Relaxed structures from a DFT study of the aqueous cleavage of the Si-N bond of Si(NH2)2(OH)-NHSiH3 (a cluster model of silicon nitride) by OH⁻; 1 further explicit water

They can include metastable forms and fragments. Learned potentials proposed many of the starting structures.

The reactants' complex (12 H, 3 N, 3 O and 2 Si atoms, charge -1, singlet), relaxed in B3LYP-D4 in a continuum of water:
20
pbc="F F F"
N 0.643 -1.617 -0.047
Si 0.092 -0.026 0.462
N -1.133 -0.45 1.617
O -0.286 0.834 -0.828
N 1.274 0.882 1.371
Si 2.009 2.362 0.901
O -1.614 -2.63 -1.432
O -2.196 -0.019 -2.322
H 1.366 -1.614 -0.768
H 0.944 -2.248 0.697
H -1.531 0.295 2.185
H -1.874 -1.085 1.323
H -1.915 -1.78 -1.825
H 1.592 0.487 2.255
H 2.993 2.747 1.949
H 2.74 2.274 -0.394
H 1.041 3.484 0.757
H -0.803 -2.357 -0.922
H -1.914 0.122 -3.237
H -1.425 0.339 -1.741

The products' complex (12 H, 3 N, 3 O and 2 Si atoms, charge -1, singlet), relaxed in B3LYP-D4 in a continuum of water:
20
pbc="F F F"
N 1.858 2.219 -1.72
Si 0.649 1.227 -0.96
N -0.407 0.783 -2.267
O 1.6 -0.054 -0.432
N 0.107 -1.73 1.309
Si -1.31 -2.307 0.493
O -0.227 1.832 0.23
O -0.303 0.939 2.634
H 1.536 3.067 -2.182
H 2.696 2.434 -1.181
H -1.317 0.395 -2.023
H -0.02 0.27 -3.057
H 1.124 -0.683 0.167
H 0.718 -2.432 1.73
H -2.253 -3.085 1.346
H -0.891 -3.186 -0.627
H -2.035 -1.127 -0.035
H -0.275 1.293 1.668
H -1.208 1.102 2.936
H -0.042 -0.957 1.971

An intermediate (12 H, 3 N, 3 O and 2 Si atoms, charge -1, singlet), relaxed in B3LYP-D4 in a continuum of water:
20
pbc="F F F"
N -1.171 -0.345 -1.339
Si 0.19 -0.05 -0.225
N 0.89 -1.525 0.493
O -0.946 0.119 1.161
N 0.78 1.566 0.153
Si 0.245 2.645 1.369
O 1.362 -0.124 -1.594
O -0.995 -3.141 -0.882
H -2.081 0.012 -1.052
H -1.018 -0.117 -2.32
H 1.847 -1.753 0.231
H 0.787 -1.631 1.501
H -1.529 -0.643 1.276
H 1.524 1.913 -0.448
H -1.179 3.067 1.257
H 0.438 2.168 2.767
H 1.06 3.891 1.24
H 1.317 -0.966 -2.068
H -1.273 -2.249 -1.215
H -0.249 -2.835 -0.303
